Relaxed structures: P4/nmm ZrS(001) on P4/mbm Nb3B2(100)

8 cells of ZrS(001) on 5 of Nb3B2(100), with [100] along [01-1]; the film is strained by +2.4% and −3.6% in the plane and +1.1% along its normal. The learned potential PET-MAD placed the film on the substrate, for up to three pairs of terminations. DFT then relaxed up to 6 Å on each side of the interface, with the rest of the substrate held and the rest of the film rigid, and the same atoms of each slab alone.

The interface (40 B, 60 Nb, 48 S and 48 Zr atoms), relaxed in r2SCAN+rVV10:
196
Lattice="3.289 6.195 0 -13.156 6.195 0 0 0 43.2" pbc="T T F"
Nb -1.644 0.939 7.609
Nb -11.511 7.134 7.609
Nb -8.222 7.134 7.609
Nb -4.933 7.134 7.609
Nb -1.645 7.134 7.609
B -9.867 5.634 8.102
B -6.578 5.634 8.102
B -3.289 5.634 8.102
B -0.001 5.634 8.102
B -9.867 11.829 8.102
Nb -6.577 3.101 8.423
Nb -3.288 3.101 8.423
Nb 0.001 3.101 8.423
Nb -9.866 9.296 8.423
Nb -6.577 9.296 8.423
B -0.001 0.735 9.287
B -9.868 6.93 9.287
B -6.579 6.93 9.287
B -3.29 6.93 9.287
B -0.001 6.93 9.287
Nb -8.222 5.103 9.702
Nb -4.933 5.103 9.702
Nb -1.644 5.103 9.702
Nb 1.645 5.103 9.702
Nb -8.222 11.298 9.702
Nb -1.643 2.001 10.547
Nb -11.51 8.196 10.547
Nb -8.221 8.196 10.547
Nb -4.932 8.196 10.547
Nb -1.643 8.196 10.547
B -6.578 3.747 10.991
B -3.289 3.747 10.991
B 0 3.747 10.991
B -9.867 9.942 10.991
B -6.578 9.942 10.991
Nb 0 0.007 11.661
Nb -9.867 6.202 11.661
Nb -6.578 6.202 11.661
Nb -3.289 6.202 11.661
Nb 0 6.202 11.661
B -3.289 2.443 12.3
B 0 2.443 12.3
B -9.867 8.638 12.3
B -6.578 8.638 12.3
B -3.289 8.638 12.3
Nb -8.223 4.204 12.752
Nb -4.934 4.204 12.752
Nb -1.645 4.204 12.752
Nb 1.645 4.204 12.752
Nb -8.222 10.399 12.752
Nb -1.644 1.107 13.636
Nb -11.511 7.302 13.636
Nb -8.223 7.302 13.636
Nb -4.933 7.302 13.636
Nb -1.644 7.302 13.636
B -9.868 5.542 14.133
B -6.583 5.548 14.115
B 0.008 5.541 14.102
B -3.291 5.551 14.108
B -9.857 11.733 14.122
Nb -6.581 3.118 14.719
Nb -3.288 3.119 14.701
Nb 0.012 3.108 14.727
Nb -6.594 9.301 14.742
Nb -9.868 9.296 14.764
B 0.002 0.65 15.417
B -9.875 6.843 15.449
B -3.29 6.848 15.41
B 0.014 6.845 15.386
B -6.594 6.858 15.419
Nb -1.645 5.127 15.838
Nb -8.228 5.108 15.877
Nb -4.938 5.139 15.851
Nb 1.642 5.105 15.868
Nb -8.222 11.316 15.902
Nb -1.636 1.975 16.639
Nb -1.637 8.207 16.637
Nb -4.929 8.179 16.676
Nb -8.24 8.145 16.757
Nb -11.514 8.189 16.77
B -6.547 3.787 17.127
B -3.267 3.818 17.065
B -0.029 3.797 17.151
B -9.885 9.995 17.209
B -6.589 9.991 17.154
Nb -6.498 6.188 17.922
Nb -0.08 6.238 17.872
Nb 0.003 0.031 17.962
Nb -3.268 6.326 17.988
Nb -9.853 6.198 18.061
B -3.257 2.472 18.172
B -0.099 2.486 18.332
B -6.572 8.649 18.293
B -3.222 8.682 18.342
B -9.871 8.702 18.477
Nb -8.163 4.009 18.82
Nb -4.836 4.084 18.82
Nb -1.74 4.116 18.803
Nb 1.592 4.195 18.901
Nb -8.22 10.277 18.899
Zr -1.812 1.403 19.843
Zr -7.856 7.485 20.029
S -1.635 6.353 20.069
S -6.571 5.105 20.62
Zr -2.77 8.572 20.777
S -3.348 3.305 20.962
S -10.065 6.755 21.149
S -5.287 8.128 21.071
S 1.447 5.36 21.22
Zr -3.988 5.831 21.328
S -8.084 9.698 21.289
Zr -9.222 12.003 21.289
S 0.152 2.103 21.376
Zr -10.55 9.198 21.535
Zr -0.847 4.408 21.648
Zr -9.06 4.511 21.558
Zr -6.616 5.075 23.363
Zr -3.404 3.583 23.535
Zr -4.852 8.257 23.564
Zr -9.889 6.64 23.715
Zr -1.786 6.731 23.711
Zr -0.003 2.125 23.835
Zr 1.48 5.105 23.755
Zr -8.247 9.788 23.753
S -4.232 5.882 24.086
S -9.02 4.332 24.217
S -12.409 5.918 24.23
S -10.7 9.017 24.24
S -2.558 1.294 24.29
S -1.009 4.39 24.274
S -7.376 7.408 24.284
S -5.816 2.88 24.446
S -0.072 2.045 26.539
S -3.361 3.594 26.539
S -6.65 5.143 26.539
S 1.572 5.143 26.539
S -9.939 6.691 26.539
S -1.717 6.691 26.539
S -5.006 8.24 26.539
S -8.295 9.789 26.539
Zr -2.54 1.271 27.196
Zr -5.829 2.82 27.196
Zr -9.118 4.369 27.196
Zr -0.895 4.369 27.196
Zr -12.407 5.918 27.196
Zr -4.184 5.918 27.196
Zr -7.473 7.466 27.196
Zr -10.762 9.015 27.196
Zr -0.073 2.043 29.245
Zr -3.362 3.592 29.245
Zr -6.651 5.141 29.245
Zr 1.571 5.141 29.245
Zr -9.94 6.69 29.245
Zr -1.717 6.69 29.245
Zr -5.006 8.238 29.245
Zr -8.296 9.787 29.245
S -2.538 1.269 29.901
S -5.827 2.817 29.901
S -9.117 4.366 29.901
S -0.894 4.366 29.901
S -12.405 5.915 29.901
S -4.183 5.915 29.901
S -7.472 7.464 29.901
S -10.761 9.012 29.901
S -0.07 2.038 32.236
S -3.36 3.586 32.236
S -6.649 5.135 32.236
S 1.574 5.135 32.236
S -9.937 6.684 32.236
S -1.715 6.684 32.236
S -5.004 8.232 32.236
S -8.293 9.781 32.236
Zr -2.54 1.262 32.976
Zr -5.829 2.811 32.976
Zr -9.118 4.36 32.976
Zr -0.895 4.36 32.976
Zr -12.407 5.909 32.976
Zr -4.184 5.909 32.976
Zr -7.473 7.457 32.976
Zr -10.762 9.006 32.976
Zr -0.079 2.036 34.906
Zr -3.368 3.585 34.906
Zr -6.657 5.133 34.906
Zr 1.565 5.133 34.906
Zr -9.946 6.682 34.906
Zr -1.724 6.682 34.906
Zr -5.013 8.231 34.906
Zr -8.302 9.78 34.906
S -2.545 1.261 35.653
S -5.834 2.81 35.653
S -9.123 4.359 35.653
S -0.9 4.359 35.653
S -12.412 5.907 35.653
S -4.189 5.907 35.653
S -7.478 7.456 35.653
S -10.767 9.005 35.653

The strained slab of P4/nmm ZrS(001) alone (48 S and 48 Zr atoms), relaxed in r2SCAN+rVV10:
96
Lattice="3.289 6.195 0 -13.156 6.195 0 0 0 28" pbc="T T F"
S -0.007 2.041 6.746
S -3.296 3.59 6.746
S -6.585 5.139 6.746
S 1.637 5.139 6.746
S -9.874 6.688 6.746
S -1.652 6.688 6.746
S -4.941 8.236 6.746
S -8.23 9.785 6.746
Zr -2.475 1.267 7.455
Zr -5.764 2.816 7.455
Zr -9.053 4.364 7.455
Zr -0.831 4.364 7.455
Zr -12.342 5.913 7.455
Zr -4.12 5.913 7.455
Zr -7.409 7.462 7.455
Zr -10.698 9.011 7.455
Zr -0.004 2.044 9.467
Zr -3.293 3.593 9.467
Zr -6.582 5.142 9.467
Zr 1.641 5.142 9.467
Zr -9.871 6.691 9.467
Zr -1.648 6.691 9.467
Zr -4.937 8.239 9.467
Zr -8.226 9.788 9.467
S -2.471 1.27 10.055
S -5.76 2.819 10.055
S -9.049 4.367 10.055
S -0.827 4.367 10.055
S -12.338 5.916 10.055
S -4.116 5.916 10.055
S -7.405 7.465 10.055
S -10.694 9.014 10.055
S -0.005 2.044 12.321
S -3.294 3.592 12.321
S -6.583 5.141 12.321
S 1.639 5.141 12.321
S -9.872 6.69 12.321
S -1.65 6.69 12.321
S -4.939 8.239 12.321
S -8.227 9.787 12.321
Zr -2.473 1.27 12.978
Zr -5.761 2.818 12.978
Zr -9.05 4.367 12.978
Zr -0.828 4.367 12.978
Zr -12.339 5.916 12.978
Zr -4.117 5.916 12.978
Zr -7.406 7.465 12.978
Zr -10.695 9.014 12.978
Zr -0.006 2.042 15.026
Zr -3.295 3.591 15.026
Zr -6.584 5.139 15.026
Zr 1.639 5.139 15.026
Zr -9.873 6.688 15.026
Zr -1.65 6.688 15.026
Zr -4.939 8.237 15.026
Zr -8.228 9.786 15.026
S -2.471 1.267 15.682
S -5.76 2.816 15.682
S -9.049 4.365 15.682
S -0.827 4.365 15.682
S -12.338 5.914 15.682
S -4.116 5.913 15.682
S -7.405 7.462 15.682
S -10.694 9.011 15.682
S -0.003 2.036 18.018
S -3.292 3.585 18.018
S -6.581 5.133 18.018
S 1.641 5.133 18.018
S -9.87 6.682 18.018
S -1.648 6.682 18.018
S -4.937 8.231 18.018
S -8.226 9.78 18.018
Zr -2.472 1.261 18.758
Zr -5.761 2.81 18.758
Zr -9.05 4.358 18.758
Zr -0.828 4.358 18.758
Zr -12.339 5.907 18.758
Zr -4.117 5.907 18.758
Zr -7.406 7.456 18.758
Zr -10.695 9.005 18.758
Zr -0.012 2.034 20.687
Zr -3.301 3.583 20.687
Zr -6.59 5.132 20.687
Zr 1.632 5.132 20.687
Zr -9.879 6.681 20.687
Zr -1.657 6.681 20.687
Zr -4.946 8.229 20.687
Zr -8.235 9.778 20.687
S -2.478 1.26 21.435
S -5.767 2.808 21.435
S -9.056 4.357 21.435
S -0.833 4.357 21.435
S -12.345 5.906 21.435
S -4.122 5.906 21.435
S -7.411 7.455 21.435
S -10.7 9.003 21.435

The interface (40 B, 60 Nb, 48 S and 48 Zr atoms), relaxed in r2SCAN+rVV10:
196
Lattice="3.289 6.195 0 -13.156 6.195 0 0 0 43.2" pbc="T T F"
B -3.294 2.503 7.506
B -0.005 2.503 7.506
B -9.872 8.698 7.506
B -6.583 8.698 7.506
B -3.294 8.698 7.506
Nb -8.225 4.107 7.743
Nb -4.936 4.107 7.743
Nb -1.647 4.107 7.743
Nb 1.642 4.107 7.743
Nb -8.225 10.302 7.743
Nb -1.647 1.064 8.505
Nb -11.514 7.259 8.505
Nb -8.225 7.259 8.505
Nb -4.936 7.259 8.505
Nb -1.647 7.259 8.505
B -9.868 5.501 9.035
B -6.579 5.501 9.035
B -3.29 5.501 9.035
B -0.001 5.501 9.035
B -9.868 11.696 9.035
Nb -3.289 3.086 9.706
Nb 0 3.086 9.706
Nb -9.867 9.281 9.706
Nb -6.578 9.281 9.706
Nb -3.289 9.281 9.706
B -0.001 0.643 10.283
B -9.868 6.838 10.283
B -6.579 6.838 10.283
B -3.29 6.838 10.283
B -0.001 6.838 10.283
Nb -8.222 5.101 10.783
Nb -4.933 5.101 10.783
Nb -1.644 5.101 10.783
Nb 1.645 5.101 10.783
Nb -8.222 11.296 10.783
Nb -1.644 1.97 11.639
Nb -11.511 8.165 11.639
Nb -8.222 8.165 11.639
Nb -4.933 8.165 11.639
Nb -1.644 8.165 11.639
B -6.577 3.756 12.127
B -3.288 3.756 12.127
B 0.001 3.756 12.127
B -9.866 9.951 12.127
B -6.577 9.951 12.127
Nb 0 0 12.747
Nb -9.867 6.195 12.747
Nb -6.578 6.195 12.747
Nb -3.289 6.195 12.747
Nb 0 6.195 12.747
B -3.289 2.443 13.401
B 0 2.443 13.401
B -9.867 8.639 13.401
B -6.578 8.639 13.401
B -3.289 8.639 13.401
Nb -8.222 4.206 13.861
Nb -4.935 4.209 13.855
Nb -1.641 4.204 13.864
Nb 1.648 4.2 13.872
Nb -8.223 10.401 13.86
Nb -1.637 1.098 14.737
Nb -8.223 7.295 14.744
Nb -4.939 7.299 14.723
Nb -1.64 7.293 14.716
Nb -11.504 7.302 14.756
B -9.863 5.548 15.212
B -6.581 5.546 15.212
B -3.296 5.549 15.201
B 0.009 5.537 15.209
B -9.868 11.74 15.206
Nb -3.281 3.088 15.812
Nb -6.592 9.276 15.841
Nb -3.291 9.291 15.823
Nb -0.004 3.076 15.88
Nb -9.858 9.275 15.871
B -0.009 0.671 16.535
B -3.305 6.855 16.502
B 0.014 6.856 16.517
B -9.852 6.878 16.563
B -6.579 6.877 16.561
Nb -1.656 5.136 16.944
Nb -8.233 11.313 16.937
Nb -8.221 5.143 16.961
Nb -4.951 5.122 16.954
Nb 1.64 5.123 16.968
Nb -1.664 8.187 17.663
Nb -1.676 2.002 17.806
Nb -11.5 8.146 17.848
Nb -8.207 8.19 17.848
Nb -4.909 8.196 17.766
B -3.361 3.83 18.09
B -6.535 10.075 18.08
B -6.596 3.804 18.199
B -0.015 3.903 18.207
B -9.857 10.01 18.202
Nb 3.191 6.091 18.991
Nb -6.49 6.121 19.057
Nb -9.985 6.172 19.061
Nb -0.035 6.312 19.055
Nb -3.113 5.934 19.16
S 0.007 2.564 19.765
Zr -4.897 3.592 19.962
Zr -8.438 4.016 20.063
S -4.934 7.734 20.122
Zr -10.147 9.493 20.533
S 1.946 5.562 20.995
S -1.384 7.159 21.035
S -7.751 10.464 20.994
S -2.801 4.227 21.243
S -9.45 7.09 21.265
Zr -2.054 1.792 21.452
S -6.536 5.172 21.518
Zr -12.032 6.79 21.534
Zr -0.279 4.466 21.556
Zr -7.07 7.968 21.628
Zr -4.089 6.327 21.926
Zr -7.942 10.373 23.547
Zr 1.981 5.666 23.576
Zr -1.465 7.282 23.586
Zr -9.626 7.362 23.716
Zr 0.304 2.616 23.834
Zr -2.975 4.196 23.809
Zr -4.701 8.817 23.842
Zr -6.242 5.799 23.981
S -2.218 1.777 24.185
S -12.04 6.456 24.234
S -0.527 5.007 24.252
S -7.174 8.112 24.31
S -5.469 3.388 24.423
S -8.811 4.997 24.413
S -3.791 6.538 24.52
S -10.384 9.63 24.557
S 0.268 2.634 26.643
S -3.021 4.183 26.643
S -6.31 5.731 26.643
S 1.913 5.731 26.643
S -9.599 7.28 26.643
S -1.376 7.28 26.643
S -4.665 8.829 26.643
S -7.954 10.378 26.643
Zr -2.2 1.86 27.3
Zr -5.488 3.409 27.3
Zr -8.777 4.957 27.3
Zr -0.555 4.957 27.3
Zr -12.066 6.506 27.3
Zr -3.844 6.506 27.3
Zr -7.133 8.055 27.3
Zr -10.422 9.604 27.3
Zr 0.267 2.632 29.349
Zr -3.022 4.181 29.349
Zr -6.311 5.73 29.349
Zr 1.912 5.73 29.349
Zr -9.6 7.278 29.349
Zr -1.377 7.278 29.349
Zr -4.666 8.827 29.349
Zr -7.955 10.376 29.349
S -2.198 1.857 30.005
S -5.487 3.406 30.005
S -8.776 4.955 30.005
S -0.554 4.955 30.005
S -12.065 6.504 30.005
S -3.843 6.504 30.005
S -7.132 8.052 30.005
S -10.421 9.601 30.005
S 0.27 2.626 32.34
S -3.019 4.175 32.34
S -6.308 5.724 32.34
S 1.914 5.724 32.34
S -9.597 7.272 32.34
S -1.375 7.272 32.34
S -4.664 8.821 32.34
S -7.953 10.37 32.34
Zr -2.199 1.851 33.08
Zr -5.488 3.4 33.08
Zr -8.777 4.948 33.08
Zr -0.555 4.949 33.08
Zr -12.066 6.497 33.08
Zr -3.844 6.497 33.08
Zr -7.133 8.046 33.08
Zr -10.422 9.595 33.08
Zr 0.261 2.625 35.009
Zr -3.028 4.173 35.009
Zr -6.317 5.722 35.009
Zr 1.905 5.722 35.009
Zr -9.606 7.271 35.009
Zr -1.384 7.271 35.009
Zr -4.673 8.82 35.009
Zr -7.962 10.368 35.009
S -2.205 1.85 35.757
S -5.494 3.398 35.757
S -8.783 4.947 35.757
S -0.56 4.947 35.757
S -12.072 6.496 35.757
S -3.849 6.496 35.757
S -7.138 8.045 35.757
S -10.427 9.594 35.757

The interface (40 B, 60 Nb, 48 S and 48 Zr atoms), relaxed in r2SCAN+rVV10:
196
Lattice="3.289 6.195 0 -13.156 6.195 0 0 0 40.96" pbc="T T F"
Nb -0.001 0.138 6.574
Nb -9.868 6.333 6.574
Nb -6.579 6.333 6.574
Nb -3.29 6.333 6.574
Nb -0.001 6.333 6.574
B -3.289 2.315 7.392
B 0 2.314 7.392
B -9.867 8.509 7.392
B -6.578 8.509 7.392
B -3.289 8.509 7.392
Nb -8.221 4.157 7.649
Nb -4.932 4.157 7.649
Nb -1.643 4.157 7.649
Nb 1.646 4.157 7.649
Nb -8.221 10.352 7.649
Nb -1.644 1.044 8.534
Nb -11.511 7.239 8.534
Nb -8.222 7.239 8.534
Nb -4.933 7.239 8.534
Nb -1.644 7.239 8.534
B -9.868 5.496 8.914
B -6.579 5.496 8.914
B -3.29 5.496 8.914
B -0.001 5.496 8.914
B -9.868 11.691 8.914
Nb -6.578 3.108 9.603
Nb -3.289 3.108 9.603
Nb 0 3.108 9.603
Nb -9.867 9.303 9.603
Nb -6.578 9.303 9.603
B 0 0.637 10.291
B -9.867 6.832 10.291
B -6.578 6.832 10.291
B -3.289 6.832 10.291
B 0 6.832 10.291
Nb -8.222 5.087 10.713
Nb -4.933 5.087 10.713
Nb -1.644 5.087 10.713
Nb 1.645 5.087 10.713
Nb -8.222 11.282 10.713
Nb -1.644 1.992 11.614
Nb -11.511 8.187 11.614
Nb -8.222 8.187 11.614
Nb -4.933 8.187 11.614
Nb -1.644 8.187 11.614
B -6.578 3.752 12.047
B -3.289 3.752 12.047
B 0 3.752 12.047
B -9.867 9.947 12.047
B -6.578 9.947 12.047
Nb 0 0 12.701
Nb -9.867 6.195 12.701
Nb -6.578 6.195 12.701
Nb -3.289 6.195 12.701
Nb 0 6.195 12.701
B 0.001 2.448 13.336
B -3.289 2.454 13.351
B -9.865 8.645 13.353
B -6.577 8.645 13.357
B -3.29 8.645 13.359
Nb -8.223 4.22 13.827
Nb -4.929 4.223 13.834
Nb -1.64 4.23 13.822
Nb 1.645 4.224 13.819
Nb -8.223 10.409 13.826
Nb -1.636 1.088 14.672
Nb -11.501 7.293 14.674
Nb -8.219 7.293 14.699
Nb -4.94 7.288 14.709
Nb -1.635 7.302 14.695
B -9.839 5.547 15.186
B -6.593 5.542 15.205
B -3.275 5.549 15.206
B 0.019 5.547 15.196
B -9.893 11.731 15.178
Nb -0.007 3.089 15.739
Nb -6.58 3.099 15.802
Nb -3.257 3.112 15.786
Nb -9.881 9.278 15.788
Nb -6.587 9.295 15.801
B -0.007 0.697 16.4
B -9.87 6.889 16.447
B -6.611 6.909 16.45
B -3.294 6.906 16.415
B 0.057 6.904 16.407
Nb -8.246 5.151 16.95
Nb -8.25 11.344 16.874
Nb 1.654 5.148 16.993
Nb -4.95 5.16 16.959
Nb -1.617 5.196 16.977
Nb -1.514 8.099 17.744
Nb -1.564 1.974 17.764
Nb -11.592 8.145 17.775
Nb -4.977 8.12 17.799
Nb -8.25 8.223 17.849
B -0.001 3.738 17.863
B -3.315 3.856 17.971
B -9.896 9.838 18.037
B -6.545 9.973 18.023
B -6.506 3.433 18.065
S -6.265 4.744 19.373
S -1.562 6.312 19.577
Zr -8.705 11.366 19.621
S -3.2 3.011 19.673
S 0.239 1.46 19.985
Zr -3.943 5.431 20.015
Zr -0.486 3.968 20.071
S -9.719 6.361 20.117
S 1.959 4.869 20.245
S -4.893 7.763 20.201
S -7.867 9.124 20.307
Zr -5.482 10.227 20.312
Zr 0.739 6.936 20.445
Zr -2.535 8.615 20.471
Zr -10.414 8.771 20.496
Zr -7.161 6.724 20.575
Zr -3.158 3.346 22.322
Zr 0.049 1.792 22.54
Zr -1.542 6.239 22.466
Zr -6.357 4.743 22.728
Zr 1.584 4.738 22.735
Zr -9.781 6.314 22.67
Zr -4.688 7.826 22.694
Zr -8.241 9.482 22.725
S 0.879 7.178 23.13
S -7.289 7.113 23.209
S -10.659 8.62 23.211
S -5.636 10.148 23.165
S -2.24 8.58 23.258
S -9.019 11.815 23.387
S -0.801 3.993 23.478
S -3.944 5.516 23.455
S 0.099 1.668 25.545
S -3.19 3.216 25.545
S -6.479 4.765 25.545
S 1.744 4.765 25.545
S -9.768 6.314 25.545
S -1.545 6.314 25.545
S -4.834 7.863 25.545
S -8.123 9.411 25.545
Zr -0.724 3.991 26.202
Zr -4.013 5.54 26.202
Zr -7.302 7.089 26.202
Zr 0.921 7.089 26.202
Zr -10.591 8.637 26.202
Zr -2.368 8.637 26.202
Zr -5.657 10.186 26.202
Zr -8.946 11.735 26.202
Zr 0.098 1.666 28.25
Zr -3.191 3.215 28.25
Zr -6.48 4.763 28.25
Zr 1.743 4.763 28.25
Zr -9.769 6.312 28.25
Zr -1.546 6.312 28.25
Zr -4.835 7.861 28.25
Zr -8.124 9.41 28.25
S -0.722 3.989 28.907
S -4.011 5.537 28.907
S -7.3 7.086 28.907
S 0.922 7.086 28.907
S -10.589 8.635 28.907
S -2.367 8.635 28.907
S -5.656 10.184 28.907
S -8.945 11.732 28.907
S 0.101 1.66 31.242
S -3.188 3.209 31.242
S -6.477 4.757 31.242
S 1.746 4.757 31.242
S -9.766 6.306 31.242
S -1.544 6.306 31.242
S -4.832 7.855 31.242
S -8.121 9.404 31.242
Zr -0.724 3.982 31.982
Zr -4.013 5.531 31.982
Zr -7.302 7.08 31.982
Zr 0.921 7.08 31.982
Zr -10.591 8.629 31.982
Zr -2.368 8.629 31.982
Zr -5.657 10.177 31.982
Zr -8.946 11.726 31.982
Zr 0.092 1.658 33.911
Zr -3.197 3.207 33.911
Zr -6.486 4.756 33.911
Zr 1.736 4.756 33.911
Zr -9.775 6.305 33.911
Zr -1.552 6.305 33.911
Zr -4.841 7.853 33.911
Zr -8.13 9.402 33.911
S -0.729 3.981 34.659
S -4.018 5.53 34.659
S -7.307 7.079 34.659
S 0.916 7.078 34.659
S -10.596 8.627 34.659
S -2.373 8.627 34.659
S -5.662 10.176 34.659
S -8.951 11.725 34.659
